Relaxed crystal structures

Cu3RuO4 (C2/m), relaxed in r2SCAN:
{"group": "C2/m", "cell": {"a": 21.522, "b": 3.225, "c": 5.264, "beta": 96.25}, "sites": [["Cu", "2a", 0, 0, 0], ["Cu", "2d", 0, 0.5, 0.5], ["Cu", "4i", 0.1015, 0, 0.3938], ["Cu", "4i", 0.3763, 0, 0.0982], ["Ru", "4i", 0.2516, 0, 0.2662], ["O", "4i", 0.0859, 0, 0.033], ["O", "4i", 0.2009, 0, 0.5643], ["O", "4i", 0.2919, 0, 0.9251], ["O", "4i", 0.4158, 0, 0.4336]]}

Cu3RuO4 (C2/m), relaxed in r2SCAN:
{"group": "C2/m", "cell": {"a": 11.835, "b": 2.891, "c": 5.759, "beta": 106.86}, "sites": [["Ru", "2a", 0, 0, 0], ["Cu", "2d", 0, 0.5, 0.5], ["Cu", "4i", 0.2333, 0, 0.7956], ["O", "4i", 0.1096, 0.5, 0.1706], ["O", "4i", 0.0711, 0, 0.722]]}

Cu3RuO4 (P-1), relaxed in r2SCAN:
{"group": "P-1", "cell": {"a": 6.173, "b": 5.117, "c": 6.702, "alpha": 103.19, "beta": 63.53, "gamma": 87.63}, "sites": [["Ru", "2i", 0.1134, 0.2484, 0.0031], ["Cu", "2i", 0.6127, 0.2559, 0.0075], ["Cu", "2i", 0.877, 0.7562, 0.5093], ["Cu", "2i", 0.6099, 0.2491, 0.5098], ["O", "2i", 0.0086, 0.6333, 0.1987], ["O", "2i", 0.774, 0.1514, 0.1898], ["O", "2i", 0.5507, 0.6493, 0.1715], ["O", "2i", 0.2515, 0.1234, 0.1813]]}

Cu3RuO4 (Cmmm), relaxed in r2SCAN:
{"group": "Cmmm", "cell": {"a": 6.325, "b": 11.139, "c": 2.874}, "sites": [["Ru", "2a", 0, 0, 0], ["Cu", "2c", 0.5, 0, 0.5], ["Cu", "4e", 0.25, 0.25, 0], ["O", "4h", 0.2167, 0, 0.5], ["O", "4i", 0, 0.1742, 0]]}

Cu3RuO4 (Pnnm), relaxed in r2SCAN:
{"group": "Pnnm", "cell": {"a": 5.663, "b": 11.36, "c": 2.893}, "sites": [["Ru", "2a", 0, 0, 0], ["Cu", "2c", 0.5, 0, 0.5], ["Cu", "4g", 0.6453, 0.235, 0], ["O", "4g", 0.114, 0.1069, 0.5], ["O", "4g", 0.6781, 0.0744, 0]]}

Cu3RuO4 (P-1), relaxed in r2SCAN:
{"group": "P-1", "cell": {"a": 6.125, "b": 5.586, "c": 5.822, "alpha": 90.03, "beta": 107.51, "gamma": 76.6}, "sites": [["Ru", "2i", -0.0029, 0.2247, 0.0006], ["Cu", "1b", 0, 0, 0.5], ["Cu", "1g", 0, 0.5, 0.5], ["Cu", "2i", 0.4578, 0.1315, 0.7936], ["Cu", "2i", 0.4763, 0.6354, 0.8063], ["O", "2i", 0.2384, 0.9407, 0.2036], ["O", "2i", 0.2068, 0.447, 0.1623], ["O", "2i", 0.1372, 0.2105, 0.7273], ["O", "2i", 0.1497, 0.7178, 0.7275]]}

Cu3RuO4 (P2/m), relaxed in r2SCAN:
{"group": "P2/m", "cell": {"a": 5.477, "b": 2.923, "c": 6.71, "beta": 121.24}, "sites": [["Ru", "1a", 0, 0, 0], ["Cu", "1e", 0.5, 0.5, 0], ["Cu", "1h", 0.5, 0.5, 0.5], ["Cu", "1c", 0, 0, 0.5], ["O", "2n", 0.2597, 0.5, 0.1938], ["O", "2m", 0.786, 0, 0.1724]]}

Cu3RuO4 (P-1), relaxed in r2SCAN:
{"group": "P-1", "cell": {"a": 6.122, "b": 5.592, "c": 6.435, "alpha": 64.29, "beta": 99.64, "gamma": 76.56}, "sites": [["Ru", "2i", -0.0026, 0.2229, 0.0005], ["Cu", "2i", -0.0058, 0.748, 0.5097], ["Cu", "2i", 0.459, 0.2339, 0.7928], ["Cu", "2i", 0.4766, 0.7333, 0.8053], ["O", "2i", 0.2374, 0.8383, 0.2051], ["O", "2i", 0.2061, 0.3657, 0.163], ["O", "2i", 0.139, 0.3442, 0.727], ["O", "2i", 0.1498, 0.856, 0.727]]}

Cu2ZnRuO4 (C2/m), relaxed in r2SCAN:
{"group": "C2/m", "cell": {"a": 11.538, "b": 3.064, "c": 5.369, "beta": 98.71}, "sites": [["Ru", "2a", 0, 0, 0], ["Zn", "2d", 0, 0.5, 0.5], ["Cu", "4i", 0.2466, 0, 0.7728], ["O", "4i", 0.0935, 0.5, 0.1799], ["O", "4i", 0.0869, 0, 0.7097]]}

Cu2ZnRuO4 (C2/c), relaxed in r2SCAN:
{"group": "C2/c", "cell": {"a": 12.007, "b": 6.178, "c": 5.133, "beta": 105.46}, "sites": [["Cu", "8f", 0.2461, 0.139, 0.2535], ["Zn", "4e", 0, 0.8904, 0.25], ["Ru", "4e", 0, 0.3901, 0.25], ["O", "8f", 0.089, 0.1505, 0.142], ["O", "8f", 0.0965, 0.3759, 0.6418]]}

Cu3RuO4 (C2/m), relaxed in r2SCANh:
{"group": "C2/m", "cell": {"a": 11.713, "b": 2.924, "c": 5.703, "beta": 105.37}, "sites": [["Ru", "2a", 0, 0, 0], ["Cu", "2d", 0, 0.5, 0.5], ["Cu", "4i", 0.2347, 0, 0.7889], ["O", "4i", 0.106, 0.5, 0.1672], ["O", "4i", 0.0719, 0, 0.7182]]}

Cu3RuO4 (P-1), relaxed in r2SCANh:
{"group": "P-1", "cell": {"a": 5.676, "b": 2.966, "c": 6.007, "alpha": 76.38, "beta": 104.72, "gamma": 89.28}, "sites": [["Cu", "1d", 0.5, 0, 0], ["Cu", "2i", 0.2108, 0.7333, 0.5291], ["Ru", "1c", 0, 0.5, 0], ["O", "2i", 0.1641, 0.8922, 0.2091], ["O", "2i", 0.2833, 0.5667, 0.8553]]}
